Relaxed crystal structures

Co3Ir (Pm-3m), relaxed in r2SCAN:
{"group": "Pm-3m", "cell": {"a": 3.639}, "sites": [["Co", "3c", 0, 0.5, 0.5], ["Ir", "1a", 0, 0, 0]]}

K5Co8S10 (P1), relaxed in r2SCAN:
{"group": "P1", "cell": {"a": 8.565, "b": 8.61, "c": 8.922, "alpha": 118.72, "beta": 118.58, "gamma": 90.09}, "sites": [["K", "1a", 0, 0, 0], ["K", "1a", 0.189, 0.6099, 0.0015], ["K", "1a", 0.4037, 0.2115, 0.0059], ["K", "1a", 0.5943, 0.8044, 0.9998], ["K", "1a", 0.7926, 0.3995, 0.0033], ["Co", "1a", 0.0553, 0.1443, 0.4975], ["Co", "1a", 0.1354, 0.4651, 0.5068], ["Co", "1a", 0.2614, 0.7749, 0.5111], ["Co", "1a", 0.4489, 0.3319, 0.5129], ["Co", "1a", 0.5683, 0.6502, 0.5143], ["Co", "1a", 0.6238, 0.9627, 0.4827], ["Co", "1a", 0.7376, 0.2674, 0.4913], ["Co", "1a", 0.9297, 0.8383, 0.4894], ["S", "1a", 0.037, 0.8428, 0.3022], ["S", "1a", 0.1538, 0.7664, 0.6963], ["S", "1a", 0.2583, 0.4641, 0.3221], ["S", "1a", 0.3318, 0.3666, 0.7066], ["S", "1a", 0.4379, 0.0554, 0.2807], ["S", "1a", 0.5631, 0.9514, 0.6993], ["S", "1a", 0.6304, 0.6585, 0.299], ["S", "1a", 0.7413, 0.5482, 0.7118], ["S", "1a", 0.857, 0.2388, 0.2974], ["S", "1a", 0.9384, 0.1474, 0.6846]]}

SrCoN (Cmcm), relaxed in r2SCAN:
{"group": "Cmcm", "cell": {"a": 5.225, "b": 9.391, "c": 4.579}, "sites": [["Sr", "4c", 0, 0.6891, 0.25], ["Co", "4a", 0, 0, 0], ["N", "4c", 0, 0.1521, 0.25]]}
